Relaxed structures: P43212 ZnP2(001) on P63mc ZnO(10-10)

2 cells of ZnP2(001) on 3 of ZnO(10-10), with [100] along [0001]; the film is strained by +3.3% and −3.7% in the plane and +0.4% along its normal. The learned potential PET-MAD placed the film on the substrate, for up to three pairs of terminations. DFT then relaxed up to 6 Å on each side of the interface, with the rest of the substrate held and the rest of the film rigid, and the same atoms of each slab alone.

The interface (48 O, 32 P and 64 Zn atoms), relaxed in r2SCAN+rVV10:
144
Lattice="0 5.2019 0 -9.6961 0 0 0 0 53.76" pbc="T T F"
O -8.083 3.217 7.426
O -4.851 3.217 7.426
O -1.619 3.217 7.426
Zn -8.087 5.027 7.75
Zn -4.855 5.027 7.75
Zn -1.623 5.027 7.75
Zn -6.467 2.608 8.228
Zn -3.235 2.608 8.228
Zn -0.003 2.608 8.228
O -6.471 0.644 8.355
O -3.239 0.644 8.355
O -0.007 0.644 8.355
O -6.465 3.235 10.185
O -3.233 3.235 10.185
O -0.001 3.235 10.185
Zn -6.465 5.194 10.258
Zn -3.233 5.194 10.258
Zn -0.001 5.194 10.258
O -8.081 0.644 11.134
O -4.849 0.644 11.134
O -1.617 0.644 11.134
Zn -8.081 2.624 11.102
Zn -4.849 2.624 11.102
Zn -1.617 2.624 11.102
Zn -8.08 0.002 12.988
Zn -4.848 0.002 12.988
Zn -1.616 0.002 12.988
O -8.08 3.228 12.988
O -4.848 3.228 12.988
O -1.616 3.228 12.988
O -6.464 0.627 13.921
O -3.232 0.627 13.921
O 0 0.627 13.921
Zn -6.464 2.603 13.921
Zn -3.232 2.603 13.921
Zn 0 2.603 13.921
Zn -6.464 0.002 15.787
Zn -3.232 0.002 15.787
Zn 0 0.002 15.787
O -6.464 3.228 15.787
O -3.232 3.228 15.787
O 0 3.228 15.787
O -8.08 0.627 16.72
O -4.848 0.627 16.72
O -1.616 0.627 16.72
Zn -8.08 2.603 16.72
Zn -4.848 2.603 16.72
Zn -1.616 2.603 16.72
Zn -8.08 0.002 18.586
Zn -4.848 0.002 18.586
Zn -1.616 0.002 18.586
O -8.08 3.228 18.586
O -4.848 3.228 18.586
O -1.616 3.228 18.586
O -6.464 0.627 19.519
O -3.232 0.627 19.519
O 0 0.627 19.519
Zn -6.464 2.603 19.519
Zn -3.232 2.603 19.519
Zn 0 2.603 19.519
Zn -6.464 0.002 21.385
Zn -3.232 0.002 21.385
Zn 0 0.002 21.385
O -6.464 3.228 21.385
O -3.232 3.228 21.385
O 0 3.228 21.385
O -8.08 0.627 22.318
O -4.848 0.627 22.318
O -1.616 0.627 22.318
Zn -8.08 2.603 22.318
Zn -4.848 2.603 22.318
Zn -1.616 2.603 22.318
Zn -4.839 0.006 24.178
Zn -1.61 0.003 24.188
O -8.08 3.227 24.166
O -4.814 3.232 24.183
O -1.639 3.229 24.185
Zn -8.105 5.199 24.188
Zn -6.438 2.585 25.042
Zn -0.013 2.582 25.032
O -6.479 0.619 25.079
O -3.223 0.627 25.103
O -0.007 0.614 25.178
Zn -3.234 2.597 25.169
O -9.659 3.234 26.891
O -6.464 3.223 26.896
Zn -6.393 5.189 26.949
Zn -3.296 0.006 26.977
O -3.206 3.224 27.053
Zn -0.05 5.195 27.075
Zn -8.057 2.476 27.605
O -4.856 0.682 27.841
O -8.055 0.592 27.944
Zn -1.545 2.591 27.874
O -1.693 0.649 27.954
Zn -4.852 2.581 27.994
Zn -2.316 0.143 29.818
Zn -7.41 0.156 29.771
P -5.708 3.635 29.9
P -0.863 3.469 30.012
P -6.607 2.015 31.041
P -1.794 1.986 31.221
P -9.04 4.479 31.232
P -4.153 4.541 31.163
P -8.13 2.883 32.378
P -3.386 2.934 32.413
Zn -4.955 1.132 32.496
Zn -0.057 1.127 32.568
Zn -7.414 3.815 34.401
Zn -2.582 3.815 34.408
P -5.8 0.369 34.557
P -0.956 0.359 34.575
P -6.673 2.021 35.762
P -1.825 2.021 35.762
P -9.127 4.639 35.806
P -4.279 4.639 35.806
P -5.159 2.971 36.99
P -0.311 2.971 36.99
Zn -8.383 1.229 37.169
Zn -3.535 1.229 37.169
Zn -6.028 3.743 39.022
Zn -1.18 3.743 39.022
P -7.631 0.303 39.177
P -2.783 0.303 39.177
P -6.749 1.896 40.344
P -1.901 1.896 40.344
P -9.191 4.597 40.443
P -4.343 4.597 40.443
P -5.186 1.009 41.615
P -0.338 1.009 41.615
Zn -8.424 2.768 41.761
Zn -3.576 2.768 41.761
Zn -5.956 0.089 43.609
Zn -1.108 0.089 43.609
P -7.585 3.567 43.776
P -2.737 3.567 43.776
P -6.773 1.852 44.947
P -1.925 1.852 44.947
P -9.083 4.535 45.041
P -4.235 4.535 45.041
Zn -9.667 2.482 45.973
Zn -4.819 2.482 45.973
P -8.071 0.831 46.364
P -3.223 0.831 46.364

The strained slab of P43212 ZnP2(001) alone (32 P and 16 Zn atoms), relaxed in r2SCAN+rVV10:
48
Lattice="0 5.2019 0 -9.6961 0 0 0 0 30.24" pbc="T T F"
P -5.582 3.455 6.814
P -0.734 3.454 6.814
Zn -7.128 5.149 7.26
Zn -2.28 5.148 7.26
P -6.56 2.013 8.115
P -1.712 2.012 8.115
P -9.074 4.412 8.295
P -4.226 4.413 8.296
P -8.141 2.833 9.439
P -3.293 2.834 9.439
Zn -4.92 1.096 9.576
Zn -0.072 1.095 9.576
Zn -7.407 3.771 11.446
Zn -2.559 3.771 11.446
P -5.791 0.323 11.606
P -0.943 0.323 11.606
P -6.658 1.977 12.801
P -1.81 1.977 12.801
P -9.113 4.596 12.844
P -4.265 4.596 12.844
P -5.145 2.927 14.029
P -0.297 2.927 14.029
Zn -8.368 1.185 14.207
Zn -3.52 1.185 14.207
Zn -6.013 3.7 16.061
Zn -1.165 3.7 16.061
P -7.616 0.259 16.215
P -2.768 0.259 16.215
P -6.734 1.853 17.382
P -1.886 1.853 17.382
P -9.177 4.553 17.481
P -4.329 4.553 17.481
P -5.172 0.965 18.653
P -0.324 0.965 18.653
Zn -8.409 2.724 18.799
Zn -3.561 2.724 18.799
Zn -5.942 0.045 20.647
Zn -1.094 0.045 20.647
P -7.571 3.523 20.815
P -2.723 3.523 20.815
P -6.758 1.808 21.986
P -1.91 1.808 21.986
P -9.068 4.492 22.079
P -4.22 4.492 22.079
Zn -9.653 2.439 23.011
Zn -4.805 2.439 23.011
P -8.056 0.788 23.402
P -3.208 0.788 23.402
